Relaxed structures: amorphous SiO2/HfO2 with an oxide layer of 50% Ga and 50% Pr

Each slab has the added oxide between SiO2 below and HfO2 above. Learned potentials melted, quenched and relaxed it. DFT then relaxed only its middle, for up to 12 steps.

A slab (Ga4Hf24O108Pr4Si24), relaxed in r2SCAN:
164
Lattice="10.5 0 0 0 10.5 0 0 0 29" pbc="T T F"
O 6.786 10.088 5.284
O 1.712 0.873 5.412
O 9.535 0.22 5.489
O 4.285 0.281 5.477
O 4.627 8.132 5.543
O 7.779 2.079 5.843
O 3.583 2.873 5.836
O 4.343 5.45 5.791
O 2.183 6.984 5.859
Si 5.308 9.598 5.895
Si 8.001 0.454 6.022
Si 3.167 1.306 6.045
Si 0.483 0.132 6.224
O 9.868 6.897 6.168
Si 3.774 6.914 6.255
O 8.024 4.979 6.435
O 0.832 9.074 6.497
Si 4.42 4.039 6.619
Si 0.841 7.464 6.647
Si 7.532 3.424 6.767
O 5.934 3.531 6.826
Si 8.569 6.41 7.058
O 7.524 7.674 7.3
O 5.565 9.463 7.492
O 7.997 10.326 7.551
O 0.487 0.898 7.671
O 3.092 1.121 7.65
O 3.866 6.94 7.9
O 8.294 2.97 8.119
O 3.903 4.361 8.133
Si 7.041 9.083 8.053
O 1.005 6.893 8.171
Si 1.804 0.98 8.616
O 9.058 6.115 8.568
Si 3.947 5.738 9.006
Si 10.436 6.458 9.333
O 2.048 2.237 9.614
Si 7.79 3 9.645
O 7.042 9.001 9.648
O 1.779 10.178 9.612
O 5.32 6.175 9.721
O 6.725 1.803 10.007
O 6.989 4.343 10.019
O 0.416 5.194 10.219
O 2.92 5.653 10.217
O 10.226 7.701 10.339
O 9.049 2.923 10.651
Si 6.36 5.596 10.808
O 7.524 6.726 10.932
Si 2.789 2.352 11.063
O 4.425 2.578 11.086
Si 7.223 8.302 11.09
Si 1.717 5.117 11.196
Si 1.985 9.989 11.218
Si 5.922 1.98 11.418
O 3.244 9.006 11.526
O 2.063 3.619 11.72
O 2.48 0.937 11.829
Si 10.016 8.295 11.825
O 8.509 8.98 11.862
O 0.664 9.433 11.982
O 5.942 8.453 12.06
Si 8.717 3.141 12.223
O 5.597 5.345 12.206
O 5.727 0.674 12.309
O 7.041 2.834 12.357
O 1.764 6.076 12.448
Ga 4.649 9.779 12.446
O 8.867 4.67 12.739
Pr 3.819 6.872 12.863
O 9.622 2.061 12.979
O 9.978 7.22 13.028
Si 9.125 6.003 13.744
O 7.651 6.613 13.988
O 4.347 9.153 14.11
Pr 6.337 4.274 14.321
Pr 7.337 8.882 14.489
Si 9.549 1.718 14.587
O 9.307 0.101 14.705
O 4.309 3.564 14.764
O 8.374 2.772 15.066
O 9.894 5.415 15.05
O 3.543 6.694 15.066
O 0.376 2.037 15.409
Ga 4.274 2.179 15.882
O 1.504 8.675 15.944
Hf 3.873 8.478 15.982
Ga 10.305 9.539 15.982
Ga 8.884 4.155 16.246
O 8.731 8.587 16.224
O 5.954 1.666 16.303
O 7.227 5.081 16.261
O 5.902 8.559 16.296
O 2.806 1.388 16.412
Pr 1.624 5.623 16.457
Hf 1.154 2.079 17.254
O 10.374 3.874 17.296
O 0.461 10.447 17.538
O 3.192 7.18 17.607
O 3.474 9.758 17.608
O 2.473 3.663 17.673
O 8.289 0.099 17.78
O 0.62 7.043 17.91
Hf 7.296 8.674 17.924
O 7.885 3.387 17.961
O 8.347 6.84 18.039
Hf 6.849 1.539 18.104
Hf 1.672 8.742 18.134
Hf 6.893 5.406 18.243
O 4.999 4.879 18.68
O 5.932 7.247 18.742
O 5.987 10.156 18.748
O 5.091 2.03 18.975
O 0.102 1.89 19.107
Hf 4.149 0.099 19.328
Hf 3.631 3.471 19.314
Hf 9.563 0.086 19.378
Hf 9.446 3.566 19.392
Hf 4.092 6.772 19.363
Hf 9.761 6.995 19.447
O 0.288 8.893 19.626
O 10.49 5.179 19.706
O 2.772 1.614 19.799
O 3.071 8.674 19.829
O 8.24 8.789 19.784
O 8.112 1.651 19.887
O 7.909 5.066 19.914
O 2.849 5.272 19.929
O 4.039 3.458 21.51
O 9.29 3.454 21.506
O 4.04 6.956 21.509
O 9.289 6.952 21.507
O 4.039 10.455 21.509
O 9.288 10.452 21.507
O 1.511 3.454 21.705
O 6.761 3.453 21.704
O 1.511 6.955 21.704
O 6.76 6.953 21.702
O 1.511 10.455 21.704
O 6.76 10.454 21.702
Hf 2.623 1.705 21.993
Hf 7.873 1.703 21.989
Hf 2.624 5.207 21.993
Hf 7.874 5.203 21.989
Hf 2.625 8.706 21.992
Hf 7.873 8.704 21.989
Hf 0.036 3.453 23.093
Hf 5.288 3.453 23.094
Hf 0.036 6.953 23.092
Hf 5.287 6.953 23.093
Hf 0.037 10.452 23.093
Hf 5.287 10.453 23.094
O 1.182 1.703 23.517
O 3.99 1.707 23.467
O 6.432 1.703 23.515
O 9.239 1.706 23.464
O 1.181 5.204 23.515
O 3.99 5.21 23.469
O 6.432 5.202 23.515
O 9.24 5.205 23.465
O 1.182 8.704 23.517
O 3.99 8.706 23.468
O 6.433 8.703 23.513
O 9.239 8.704 23.465

A slab (Ga4Hf24O108Pr4Si24), relaxed in r2SCAN:
164
Lattice="10.5 0 0 0 10.5 0 0 0 29" pbc="T T F"
O 10.209 9.089 5.341
O 7.659 10.104 5.331
O 9.969 1.146 5.428
O 5.818 1.536 5.446
O 5.078 9.391 5.406
O 4.571 6.675 5.522
O 2.568 8.235 5.541
O 1.618 2.688 5.691
Si 6.171 0 5.907
O 4.926 4.071 5.893
O 2.42 5.132 5.932
Si 9.177 10.267 5.861
Si 4.148 8.184 5.995
O 7.561 3.459 6.08
Si 1.2 8.951 6.055
O 1.77 10.483 6.067
Si 0.911 1.338 6.197
Si 6.017 2.934 6.285
Si 4.015 5.354 6.31
Si 1.333 4.062 6.526
O 10.188 4.301 6.532
Si 8.727 3.839 7.17
O 0.701 8.116 7.359
O 6.209 0.022 7.537
O 9.097 10.41 7.501
O 4.386 8.223 7.618
O 0.667 1.459 7.797
O 5.759 2.565 7.856
O 4.184 5.686 7.919
O 1.819 3.884 8.047
O 8.077 5.046 8.031
O 8.884 2.545 8.143
Si 9.695 1.157 8.387
Si 5.887 1.155 8.647
Si 4.749 7.035 8.678
O 6.361 6.863 8.888
Si 0.97 7.788 8.894
O 1.715 6.314 9.098
Si 2.142 4.78 9.343
Si 7.378 5.711 9.344
O 9.972 7.558 9.378
O 4.52 0.737 9.479
O 1.721 8.89 9.741
O 6.96 1.384 9.847
O 9.838 0.743 9.963
O 3.626 4.341 9.966
O 4.193 7.329 10.134
O 6.934 4.462 10.268
O 8.075 6.542 10.558
O 1.416 4.106 10.708
Si 9.274 7.551 10.803
Ga 2.95 8.312 10.952
Si 4.088 0.733 11.055
O 8.833 9.064 11.137
Si 2.905 3.618 11.245
Si 9.361 0.063 11.348
O 3.177 2.042 11.393
Si 6.826 1.569 11.464
O 3.301 9.982 11.671
O 5.471 0.815 11.94
Si 7.257 4.504 11.881
O 8.166 0.906 12.03
O 10.155 6.922 11.986
O 6.734 2.985 12.208
O 8.808 4.643 12.373
O 2.357 7.582 12.517
O 10.365 0.05 12.681
O 3.319 4.316 12.651
O 6.282 5.49 12.691
Si 9.805 5.734 13.071
Ga 2.318 5.939 13.283
Ga 4.942 4.789 13.646
O 0.725 5.17 13.578
Pr 2.159 9.482 14.055
O 8.127 9.638 14.111
Si 9.556 10.432 14.149
O 3.826 6.066 14.33
O 9.038 6.531 14.255
O 4.573 9.593 14.584
Ga 6.386 9.705 14.812
O 10.368 9.246 14.912
O 9.686 1.321 14.956
O 5.419 3.77 15.049
Pr 4.453 1.76 15.541
O 8.994 3.885 15.513
Hf 8.84 7.944 15.515
O 2.27 0.774 15.606
O 6.818 8.043 15.634
O 2.093 7.845 15.702
O 6.532 0.727 15.765
Pr 4.392 7.518 15.904
Si 9.544 2.515 16.053
Pr 7.108 4.294 16.821
O 8.553 6.642 17.129
O 8.438 2.084 17.221
O 0.329 2.607 17.152
O 3.006 2.646 17.406
O 3.121 5.889 17.432
O 8.329 9.442 17.398
O 5.7 2.346 17.527
O 5.78 6.252 17.477
O 3.094 9.465 17.467
Hf 1.866 0.642 17.582
O 0.595 5.974 17.606
O 0.548 9.496 17.585
Hf 1.762 7.752 17.745
O 5.734 9.437 17.67
Hf 6.975 0.661 17.812
Hf 1.855 4.315 17.908
Hf 7.032 7.838 17.996
O 8.578 4.298 18.795
Hf 9.62 6.04 18.986
O 3.232 0.799 19.142
Hf 9.594 2.493 19.057
Hf 4.401 2.564 19.084
Hf 4.455 5.937 19.082
Hf 4.312 9.518 19.116
Hf 9.659 9.536 19.058
O 3.247 7.702 19.194
O 8.445 0.749 19.307
O 0.501 0.882 19.364
O 3.173 4.27 19.392
O 8.468 7.767 19.411
O 5.741 0.748 19.525
O 0.527 4.133 19.477
O 5.691 4.263 19.482
O 0.488 7.776 19.485
O 5.738 7.725 19.585
O 4.59 2.508 21.175
O 9.84 2.506 21.171
O 4.593 6.006 21.174
O 9.845 6.008 21.174
O 4.593 9.509 21.175
O 9.843 9.51 21.174
O 1.868 2.508 21.373
O 7.119 2.506 21.37
O 1.872 6.006 21.372
O 7.121 6.007 21.369
O 1.871 9.508 21.372
O 7.12 9.507 21.378
Hf 0.757 0.756 21.657
Hf 6.008 0.757 21.66
Hf 0.758 4.257 21.658
Hf 6.007 4.257 21.657
Hf 0.759 7.757 21.657
Hf 6.009 7.756 21.659
Hf 3.343 2.506 22.762
Hf 8.594 2.506 22.758
Hf 3.345 6.005 22.761
Hf 8.594 6.005 22.759
Hf 3.345 9.507 22.761
Hf 8.597 9.506 22.762
O 4.641 0.758 23.133
O 9.893 0.758 23.131
O 4.64 4.256 23.131
O 9.89 4.256 23.129
O 4.642 7.755 23.132
O 9.892 7.758 23.13
O 2.2 0.757 23.184
O 7.451 0.759 23.186
O 2.198 4.257 23.186
O 7.449 4.257 23.182
O 2.201 7.758 23.183
O 7.451 7.754 23.185

A slab (Ga4Hf24O108Pr4Si24), relaxed in r2SCAN:
164
Lattice="10.5 0 0 0 10.5 0 0 0 30" pbc="T T F"
O 7.376 3.233 5.494
O 6.539 0.26 5.902
Si 7.037 1.801 6.279
O 9.09 5.178 6.394
O 6.461 5.6 6.448
Si 7.638 4.477 6.535
O 8.537 1.467 6.807
O 4.227 7.091 6.908
O 10.352 9.984 6.864
O 5.668 2.308 7.019
O 6.605 8.215 6.966
O 0.634 2.072 7.087
O 10.481 7.232 7.122
Si 6.073 9.755 7.118
Si 5.798 6.813 7.277
O 4.453 9.65 7.256
Si 9.944 0.983 7.393
O 2.06 8.692 7.389
O 3.15 3.108 7.484
O 0.946 4.693 7.496
Si 10.15 5.696 7.519
Si 0.469 8.68 7.639
Si 3.575 8.362 7.726
Si 1.544 3.213 7.825
O 7.687 3.846 8.033
Si 4.573 2.698 8.145
O 6.627 10.364 8.534
O 5.784 6.479 8.884
O 9.738 0.863 8.994
O 9.519 5.755 9.013
O 4.537 1.378 9.101
O 5.279 3.87 9.059
O 0.088 8.867 9.221
O 3.736 7.984 9.315
O 1.504 2.949 9.413
Si 6.876 3.673 9.417
Si 5.978 0.838 9.666
O 7.043 2.103 9.828
O 1.67 6.452 9.915
Si 9.795 10.059 9.988
Si 0.115 6.022 10.259
Si 5.974 6.129 10.427
O 7 4.831 10.538
Si 3.123 7.095 10.538
O 8.437 9.343 10.521
O 4.413 6.114 10.946
Si 1.306 3.366 10.98
O 6.947 7.309 10.959
O 0.319 4.65 11.078
O 5.708 0.332 11.178
O 9.812 7.127 11.164
Si 8.348 7.938 11.347
O 0.059 10.31 11.407
O 2.745 3.544 11.684
O 2.672 7.881 11.844
O 0.5 2.286 11.868
O 5.369 2.974 11.952
Si 5.553 1.397 12.416
Si 0.308 0.902 12.62
Si 3.926 3.177 12.739
O 8.411 8.045 12.963
O 3.991 1.472 13.089
Pr 0.912 8.368 13.112
O 1.516 0.218 13.408
O 6.643 1.121 13.516
O 6.126 6.531 13.461
O 9.591 0.9 13.704
Si 7.585 6.928 13.945
O 3.882 3.964 14.097
O 8.681 5.726 14.191
O 0.723 6.513 14.51
O 2.439 8.572 15.009
Pr 3.13 0.301 15.091
Si 9.99 5.635 15.149
O 5.108 9.749 15.124
Si 9.522 0.302 15.237
Ga 6.401 0.531 15.204
Pr 4.789 7.43 15.198
O 7.329 7.8 15.283
O 10.155 9.271 15.379
O 10.465 4.145 15.477
O 8.027 10.373 15.707
Ga 1.487 7.396 16.085
O 10.082 1.378 16.317
Pr 4.611 3.929 16.287
Ga 8.639 8.487 16.285
O 5.878 1.804 16.404
O 2.513 2.169 16.395
Ga 0.789 2.84 16.368
O 5.891 5.87 16.537
O 2.886 6.239 16.492
O 9.73 6.604 16.459
O 1.113 7.915 17.901
O 8.131 8.033 17.991
O 4.495 7.805 18.15
O 4.321 0.115 18.238
O 0.792 2.756 18.218
O 4.409 2.635 18.324
O 7.973 2.64 18.257
O 0.983 0.203 18.356
O 7.948 0.158 18.355
O 4.397 5.225 18.435
O 0.956 5.425 18.42
Hf 6.223 1.448 18.494
O 8.002 5.458 18.453
Hf 6.155 6.482 18.46
Hf 2.694 1.418 18.623
Hf 9.634 1.408 18.637
Hf 2.779 6.57 18.576
Hf 9.733 6.574 18.582
Hf 4.5 9.223 19.725
Hf 7.949 3.972 19.84
Hf 1.015 9.269 19.772
Hf 7.966 9.252 19.785
Hf 4.433 3.913 19.942
Hf 0.911 4.031 19.886
O 6.302 8.078 19.86
O 9.796 8.1 19.916
O 6.209 2.809 20.04
O 2.704 8.105 19.959
O 2.609 2.813 20.07
O 9.692 2.814 20.12
O 6.158 0.098 20.201
O 2.719 0.119 20.275
O 9.708 0.114 20.262
O 2.697 5.347 20.313
O 6.159 5.332 20.259
O 9.719 5.354 20.307
O 0.954 4.205 21.958
O 4.448 4.205 21.957
O 7.95 4.21 21.952
O 0.948 9.456 21.955
O 4.457 9.457 21.953
O 7.947 9.458 21.955
O 4.453 1.481 22.148
O 7.951 1.486 22.139
O 4.451 6.733 22.146
O 7.95 6.733 22.148
O 0.95 1.481 22.155
O 0.953 6.73 22.15
Hf 2.7 0.368 22.438
Hf 6.203 0.365 22.437
Hf 9.698 0.368 22.438
Hf 2.701 5.616 22.442
Hf 6.199 5.617 22.437
Hf 9.7 5.619 22.438
Hf 0.95 2.954 23.542
Hf 4.452 2.95 23.539
Hf 7.95 2.952 23.534
Hf 0.951 8.202 23.538
Hf 4.452 8.202 23.537
Hf 7.95 8.203 23.539
O 2.7 4.244 23.916
O 6.199 4.243 23.908
O 9.699 4.246 23.909
O 2.701 9.495 23.907
O 6.2 9.494 23.913
O 9.695 9.495 23.91
O 2.702 1.803 23.965
O 6.205 1.801 23.962
O 9.696 1.804 23.965
O 2.702 7.054 23.965
O 6.199 7.052 23.965
O 9.7 7.054 23.964

A slab (Ga4Hf24O108Pr4Si24), relaxed in r2SCAN:
164
Lattice="10.5 0 0 0 10.5 0 0 0 29" pbc="T T F"
O 6.931 1.698 5.155
O 6.355 4.455 5.385
O 7.755 9.486 5.38
O 8.863 3.273 5.504
O 6.727 7.056 5.654
O 9.401 7.14 5.742
Si 7.271 3.165 5.799
Si 6.895 0.259 5.957
O 0.881 2.665 5.992
Si 8.002 7.991 6.041
O 5.298 10.439 5.959
O 4.234 6.1 6.069
Si 5.842 5.8 6.2
O 1.516 6.285 6.208
O 3.029 1.208 6.577
Si 10.006 3.238 6.641
O 3.01 3.944 6.6
Si 10.464 6.344 6.748
Si 2.876 5.554 6.793
Si 2.219 2.569 6.911
O 10.113 4.796 7.087
Si 4.367 0.51 7.163
O 7.133 3.147 7.412
O 7.339 0.576 7.516
O 8.03 8.326 7.626
O 6.109 5.636 7.787
O 9.803 2.257 7.96
O 5.075 1.674 8.065
O 4.183 9.731 8.125
O 10.271 7.116 8.172
Si 6.678 1.872 8.283
O 2.779 5.827 8.393
O 1.797 2.549 8.491
Si 8.895 7.682 8.831
Si 0.373 2.275 9.199
Si 6.348 6.264 9.244
O 5.416 7.583 9.307
O 7.922 6.579 9.407
Si 4.319 8.778 9.45
O 6.911 2.217 9.816
O 2.899 8.024 9.807
Si 2.463 6.428 9.858
O 9.243 8.733 9.997
O 0.401 0.918 10.071
O 0.094 3.543 10.124
O 0.954 6.054 10.38
O 6.283 5.21 10.485
O 4.882 9.728 10.663
O 3.439 5.696 10.934
Si 0.08 4.849 11.052
Si 6.311 2.327 11.327
O 9.018 5.185 11.253
O 4.736 2.577 11.549
Si 0.432 0.451 11.64
Si 7.454 4.994 11.627
Si 8.829 8.922 11.551
O 7.204 8.892 11.719
Si 5.98 9.938 11.837
O 6.738 0.873 11.912
O 9.42 10.366 12.026
O 7.218 3.445 12.109
O 1.619 10.048 12.149
O 0.292 1.789 12.539
O 0.692 4.417 12.494
Si 3.652 6.13 12.478
O 9.488 7.859 12.53
O 4.728 7.328 12.7
O 7.219 6.035 12.829
Ga 4.042 3.056 13.171
O 2.299 6.652 13.18
O 4.368 4.899 13.347
O 5.182 9.975 13.257
Si 0.808 3.057 13.368
O 2.347 2.9 13.815
Ga 8.559 6.989 13.774
Pr 2.902 8.972 13.781
O 5.348 2.028 14.218
Hf 5.708 6.543 14.424
O 10.158 3.013 14.544
Si 5.308 0.384 14.673
Pr 8.862 0.928 14.713
O 9.715 5.989 14.716
O 7.259 7.762 14.872
O 6.781 4.985 15.206
O 6.756 0.094 15.346
O 4.098 7.149 15.335
Ga 6.045 3.331 15.442
Pr 1.958 6.105 15.444
O 3.968 10.444 15.376
O 1.333 8.366 15.486
Hf 9.145 4.443 15.719
O 7.768 2.796 15.979
O 4.347 3.632 16.087
O 9.665 10.075 16.292
O 0.554 4.425 16.532
Pr 7.391 8.779 17.097
Hf 0.563 8.896 17.241
O 8.587 5.103 17.53
O 2.347 7.07 17.651
O 5.614 7.238 17.671
O 9.538 7.663 17.683
O 2.26 1.959 17.764
O 5.932 2.027 17.835
Hf 4.099 3.077 17.917
Ga 3.976 8.251 18.005
O 9.404 2.519 18.059
Hf 0.816 3.41 18.2
O 2.547 9.519 18.173
Hf 7.459 3.52 18.343
O 5.183 9.668 18.443
O 5.529 4.432 18.536
O 2.698 4.376 18.638
O 7.786 10.354 18.826
O 0.316 10.281 18.855
Hf 9.245 6.29 19.233
Hf 2.201 0.649 19.282
Hf 5.955 0.687 19.321
Hf 9.327 0.975 19.362
O 0.334 4.957 19.359
Hf 2.083 6.168 19.396
Hf 5.953 6.215 19.364
O 4.05 1.715 19.724
O 7.655 4.937 19.748
O 4.016 7.151 19.793
O 7.56 7.463 19.758
O 0.681 2.075 19.891
O 7.549 2.166 19.895
O 0.533 7.404 19.874
O 2.312 0.908 21.489
O 5.815 0.908 21.488
O 9.31 0.902 21.486
O 2.306 6.157 21.486
O 5.813 6.159 21.484
O 9.316 6.152 21.484
O 2.313 3.433 21.677
O 5.812 3.434 21.675
O 9.312 3.428 21.68
O 2.312 8.683 21.678
O 5.812 8.685 21.675
O 9.314 8.679 21.677
Hf 0.562 2.314 21.969
Hf 4.062 2.317 21.97
Hf 7.561 2.315 21.971
Hf 0.562 7.563 21.971
Hf 4.061 7.569 21.967
Hf 7.561 7.566 21.965
Hf 2.312 4.901 23.068
Hf 5.812 4.902 23.066
Hf 9.312 4.9 23.069
Hf 2.312 10.15 23.07
Hf 9.312 10.148 23.069
Hf 5.813 10.151 23.069
O 0.56 0.94 23.441
O 4.062 0.942 23.44
O 7.563 0.942 23.445
O 0.559 6.19 23.445
O 4.06 6.192 23.436
O 7.561 6.193 23.437
O 0.563 3.749 23.495
O 4.063 3.752 23.495
O 7.559 3.752 23.495
O 0.563 8.999 23.497
O 4.063 9 23.497
O 7.561 9 23.492

A slab (Ga4Hf24O108Pr4Si24), relaxed in r2SCAN:
164
Lattice="10.5 0 0 0 10.5 0 0 0 29" pbc="T T F"
O 0.493 5.216 5.16
O 2.573 7.153 5.348
O 10.473 7.84 5.603
O 10.097 2.412 5.764
Si 1.056 6.641 5.786
O 5.292 7.533 5.868
O 3.752 9.564 5.9
O 7.954 8.522 6.013
Si 0.107 3.94 6.152
O 7.368 5.939 6.228
Si 3.743 7.962 6.2
O 5.491 1.182 6.367
Si 6.806 7.455 6.483
O 10.063 10.273 6.49
O 2.925 1.389 6.639
Si 9.496 8.738 6.555
Si 4.159 0.345 6.792
O 8.011 1.134 6.9
Si 9.605 1.288 6.872
O 1.523 3.655 6.856
O 6.892 3.44 7.02
O 9.396 4.462 7.09
Si 6.64 1.864 7.298
Si 7.82 4.749 7.253
O 1.114 6.364 7.378
Si 2.595 2.684 7.53
O 3.906 3.559 7.849
O 3.295 7.754 7.764
O 6.683 7.696 8.095
O 9.544 8.254 8.117
O 5.128 5.672 8.317
O 4.412 10.347 8.329
O 10.08 1.79 8.366
Si 2.109 6.927 8.51
O 7.615 5.301 8.772
O 6.284 1.548 8.863
O 2.072 2.208 8.966
Si 4.027 4.717 8.97
Si 6.416 6.373 8.98
O 2.709 5.618 9.229
Si 5.391 0.351 9.514
Si 0.511 2.504 9.503
O 1.373 7.881 9.532
Si 10.254 8.032 9.549
O 0.196 4.051 9.886
O 6.355 9.64 9.936
O 10.222 9.537 10.181
O 4.401 4.1 10.404
O 9.765 6.696 10.351
O 6.398 6.946 10.479
O 4.492 0.755 10.8
O 0.202 1.618 10.844
Si 10.014 5.124 11.008
Si 6.465 8.472 11.04
Si 0.432 0.065 11.205
O 8.671 4.458 11.549
O 2.036 10.457 11.452
O 7.908 8.741 11.778
Si 3.318 0.906 11.888
Si 4.181 3.756 11.993
O 3.007 2.486 12.082
O 5.258 8.552 12.067
O 7.893 0.983 12.184
O 0.54 5.399 12.243
O 5.556 3.209 12.562
Si 8.449 10.073 12.568
O 10.131 10.072 12.557
O 3.494 4.861 12.905
Pr 7.681 3.089 13.022
Ga 4.085 8.936 13.316
O 3.691 0.289 13.38
Pr 0.366 7.587 13.485
O 2.667 7.864 13.778
Pr 1.654 4.142 13.984
O 8.149 9.63 14.109
O 8.965 6.576 14.249
O 9.61 3.663 14.781
O 4.92 8.589 14.936
Pr 7.016 7.604 15.106
O 10.445 9.009 15.252
O 9.479 1.002 15.364
O 1.058 5.904 15.388
Si 9.169 9.91 15.415
Hf 3.393 1.026 15.525
O 1.908 2.286 15.491
Ga 9.414 5.439 15.609
Ga 3.249 8.004 15.558
O 4.943 2.114 15.802
Si 9.152 2.506 15.889
O 7.55 2.628 15.867
O 2.548 9.617 16.04
O 7.532 5.696 16.234
O 8.086 9.268 16.489
O 3.26 7.015 17.044
O 9.934 2.835 17.261
Hf 6.22 2.335 17.407
O 10.012 5.356 17.357
O 2.965 1.051 17.496
O 5.377 0.404 17.636
Hf 1.509 5.992 17.578
Ga 1.572 9.429 17.638
O 0.403 0.368 17.744
O 2.208 4.096 17.724
O 5.144 4.162 17.666
O 5.955 7.633 17.661
Hf 1.416 2.251 17.839
O 0.606 7.839 17.761
Hf 6.673 5.559 18.055
Hf 6.78 9.554 18.115
O 7.793 0.94 18.244
O 7.598 3.746 18.438
O 2.983 9.255 18.883
Hf 9.419 4.231 19.01
Hf 4.194 7.562 19.036
Hf 9.492 0.453 19.208
Hf 4.029 0.63 19.197
Hf 3.809 4.101 19.206
O 2.9 6 19.241
O 8.242 6.12 19.171
Hf 9.684 7.588 19.239
O 8.32 9.133 19.279
O 2.719 2.333 19.515
O 5.314 2.302 19.502
O 10.473 2.38 19.585
O 0.289 5.813 19.623
O 5.379 5.865 19.654
O 5.417 9.343 19.675
O 0.224 9.354 19.759
O 4.252 0.602 21.297
O 9.502 0.599 21.293
O 4.252 4.106 21.299
O 9.503 4.101 21.289
O 4.251 7.602 21.3
O 9.501 7.6 21.29
O 1.532 0.599 21.497
O 6.781 0.598 21.483
O 1.533 4.098 21.493
O 6.782 4.099 21.485
O 1.532 7.601 21.495
O 6.778 7.596 21.491
Hf 0.419 2.348 21.779
Hf 5.667 2.348 21.775
Hf 0.419 5.849 21.775
Hf 5.664 5.846 21.782
Hf 0.418 9.348 21.778
Hf 5.667 9.349 21.777
Hf 3.006 0.599 22.885
Hf 8.252 0.596 22.875
Hf 3.004 4.098 22.886
Hf 8.255 4.096 22.874
Hf 3.004 7.599 22.887
Hf 8.255 7.595 22.876
O 9.55 2.351 23.249
O 9.55 5.846 23.246
O 9.551 9.345 23.249
O 1.859 2.349 23.31
O 7.108 2.346 23.298
O 4.302 2.352 23.251
O 1.858 5.849 23.306
O 4.301 5.849 23.261
O 7.109 5.844 23.304
O 1.86 9.349 23.309
O 7.11 9.35 23.299
O 4.303 9.351 23.256

A slab (Ga4Hf24O108Pr4Si24), relaxed in r2SCAN:
164
Lattice="10.5 0 0 0 10.5 0 0 0 29" pbc="T T F"
O 1.396 0.926 5.257
O 4.021 1.155 5.298
O 2.792 8.955 5.303
O 6.609 2.054 5.452
O 0.823 3.657 5.562
Si 2.76 0.124 5.717
O 9.337 1.757 5.704
O 4.731 3.863 5.827
O 4.261 6.503 5.754
Si 0.438 2.083 5.947
Si 5.057 2.26 5.985
Si 2.963 7.455 6.134
O 1.676 6.366 6.151
O 9.622 5.495 6.363
Si 7.914 2.068 6.457
Si 0.707 5.04 6.501
Si 5.08 5.308 6.552
O 6.716 5.609 6.565
Si 8.201 5.135 7.134
O 8.079 3.522 7.161
O 2.84 0.066 7.336
O 0.707 1.94 7.529
O 7.493 1.018 7.648
O 5.08 1.998 7.598
O 3.342 8.028 7.611
O 5.368 9.921 7.911
O 1.086 4.467 8.013
O 4.499 5.243 8.081
Si 3.788 9.513 8.105
Si 6.01 0.874 8.327
O 8.447 5.785 8.591
Si 0.792 3.009 8.732
O 3.248 9.53 9.594
O 1.997 2.559 9.743
O 9.964 2.883 9.667
Si 4.81 5.588 9.686
O 6.183 1.109 9.894
O 6.358 5.118 9.969
Si 7.849 5.702 10.062
O 4.766 7.238 10.07
O 3.895 4.819 10.733
O 7.819 7.127 10.845
Si 2.295 9.331 10.845
O 8.964 4.884 10.9
O 1.31 8.073 10.898
O 3.924 1.204 10.971
Si 2.396 1.62 10.98
O 1.518 0.232 11.089
Si 9.203 3.285 11.055
Si 5.457 0.687 11.282
O 5.718 9.542 11.272
Si 4.845 8.181 11.399
O 7.831 2.632 11.496
O 3.443 8.984 11.961
O 1.351 5.702 12.285
Si 0.968 7.226 12.26
O 2.11 2.349 12.439
O 10.136 2.99 12.373
Si 8.34 7.074 12.383
O 9.877 7.571 12.44
O 5.767 1.307 12.717
O 4.997 7.226 12.689
Pr 3.253 4.619 12.871
O 7.873 5.702 13.166
O 7.52 8.136 13.302
Si 0.705 2.319 13.356
Pr 7.111 2.98 13.611
O 1.752 7.921 13.561
Ga 6.29 6.513 13.784
O 0.234 0.904 13.994
O 5.402 4.82 14.158
Pr 9.1 9.523 14.323
Pr 3.733 9.329 14.427
O 1.053 3.3 14.569
O 3.059 6.2 14.796
O 7.783 0.999 14.907
O 10.415 7.617 15.008
Si 1.568 7.086 15.074
O 2.571 0.339 15.455
O 5.803 7.075 15.478
O 5.872 9.729 15.57
O 3.487 3.568 15.722
O 8.431 4.406 15.687
O 0.911 5.65 15.726
Ga 0.857 0.648 15.882
Si 6.682 0.596 16.009
Hf 4.525 5.533 16.015
O 5.591 1.768 16.079
O 2.345 8.148 16.108
Hf 9.452 6.325 16.188
Hf 1.601 3.818 16.392
O 8.223 8.036 16.36
O 9.91 10.127 16.376
O 5.995 4.243 16.915
Si 7.592 4.233 17.06
Hf 6.133 8.345 17.099
O 0.838 2.048 17.153
Hf 4.532 2.784 17.422
O 7.304 0.125 17.487
O 10.476 7.223 17.646
O 4.826 6.882 17.697
O 3.591 4.662 17.822
O 8.072 5.628 17.779
Ga 2.542 8.769 17.853
O 8.081 3.022 18.045
O 0.473 4.627 18.007
Hf 9.37 8.948 18.027
O 4.284 9.521 17.994
O 0.99 9.792 18.223
O 3.048 1.819 18.531
O 7.307 8.152 18.709
Ga 9.709 3.597 18.822
O 5.677 1.997 18.907
O 2.449 7.366 19.052
Hf 1.141 1.032 19.153
Hf 7.673 1.088 19.37
Hf 4.033 5.961 19.379
Hf 0.69 6.294 19.43
Hf 4.373 0.461 19.488
O 9.867 2.003 19.581
Hf 7.825 6.488 19.629
O 9.091 10.186 19.619
O 9.586 7.549 19.821
O 5.98 5.429 19.92
O 9.412 4.995 20.004
O 6.179 10.3 20.048
O 2.36 5.054 20.055
O 2.54 10.346 20.076
O 0.739 1 21.626
O 4.249 1 21.628
O 7.739 1 21.629
O 4.247 6.249 21.628
O 0.744 6.251 21.626
O 7.741 6.25 21.628
O 0.744 3.72 21.816
O 4.246 3.719 21.817
O 7.748 3.72 21.819
O 0.74 8.971 21.83
O 4.243 8.97 21.827
O 7.738 8.969 21.828
Hf 2.495 4.834 22.104
Hf 5.996 4.837 22.104
Hf 9.495 4.835 22.106
Hf 2.491 10.082 22.111
Hf 5.991 10.087 22.116
Hf 9.488 10.083 22.113
Hf 0.742 2.247 23.21
Hf 4.244 2.248 23.211
Hf 7.744 2.249 23.213
Hf 0.74 7.494 23.216
Hf 4.242 7.495 23.216
Hf 7.738 7.494 23.217
O 2.492 0.948 23.583
O 9.489 0.949 23.585
O 5.992 0.952 23.592
O 2.493 3.39 23.629
O 5.994 3.394 23.631
O 9.496 3.392 23.635
O 2.491 6.195 23.582
O 5.993 6.197 23.586
O 9.492 6.197 23.584
O 2.491 8.637 23.639
O 5.989 8.641 23.645
O 9.488 8.638 23.64
